Relaxed point defects in YAl2N3 (Cmc21)

Each is one defect in a periodic cell, named by the atoms that it adds and removes. Nearby atoms may have rearranged, and its site needn't be the most stable one. Unless it was free, the lattice is the bulk crystal's, which may come from another functional.

One interstitial Mg atom (Al24MgN36Y12, charge +2), loosely relaxed in r2SCAN:
73
Lattice="10.1261 0 0 0 0 10.2523 5.0631 -8.6059 5.1262" pbc="T T T"
N 7.014 -0.789 0.537
N 3.14 -0.728 0.592
Al 8.318 -3.767 2.374
Al 11.958 -3.831 2.372
Al 6.823 -0.891 2.405
Y 5.102 -3.965 2.538
Al 3.276 -1.001 2.455
Y 10.173 -1.156 2.589
N 5.069 -1.629 2.719
N 3.129 -4.963 3.087
N 8.154 -2.033 3.116
N 7.071 -4.92 3.153
N 2.003 -2.16 3.162
Al 11.942 -7.695 4.948
Al 3.363 -4.773 4.929
Y 9.967 -4.4 4.908
Al 8.427 -7.589 5.019
Al 6.829 -4.779 5.01
Al 1.802 -1.974 5.024
Al 8.311 -1.874 4.993
Y 5.106 -7.524 5.118
Y 5.076 -1.752 5.127
N 5.073 -4.07 5.261
N 10.138 -1.301 5.279
N 10.236 -6.759 5.362
N 7.053 -6.523 5.716
N 13.272 -6.532 5.704
N 12.066 -3.77 5.725
N 8.085 -3.602 5.72
N 3.092 -0.838 5.745
N 7.022 -0.73 5.663
Mg 11.682 -5.686 6.588
Al 6.86 -0.946 7.542
Al 13.546 -6.755 7.639
Al 6.807 -6.725 7.58
Al 8.386 -3.819 7.561
Al 3.346 -0.9 7.594
Y 5.144 -3.975 7.682
Al 11.961 -3.632 7.662
Y 10.122 -1.092 7.701
N 10.212 -4.534 7.828
N 5.096 -1.663 7.836
N 5.085 -7.443 7.892
Y 9.826 -6.921 7.894
N 12.004 -7.69 8.16
N 3.1 -4.943 8.173
N 8.179 -2.08 8.246
N 7.114 -5.007 8.26
N 1.997 -1.959 8.3
N 7.989 -7.935 8.366
Al 11.89 -7.616 10.069
Al 3.319 -4.796 10.076
Al 6.86 -4.814 10.116
Al 8.346 -1.909 10.115
Al 8.286 -7.708 10.215
Al 1.807 -1.859 10.157
Y 5.066 -1.789 10.245
Y 5.111 -7.54 10.304
Y 10.134 -4.561 10.258
N 5.085 -4.104 10.346
N 10.08 -6.944 10.357
N 10.135 -1.224 10.429
N 13.241 -6.53 10.771
N 8.139 -3.641 10.787
N 12.153 -3.63 10.764
N 7.029 -6.523 10.867
Al 6.889 -6.662 12.723
Al 13.446 -6.695 12.656
Y 10.19 -6.8 12.771
N 10.134 -4.468 12.837
N 5.1 -7.392 12.969
N 8.269 -7.754 13.402
N 12.121 -7.814 13.357
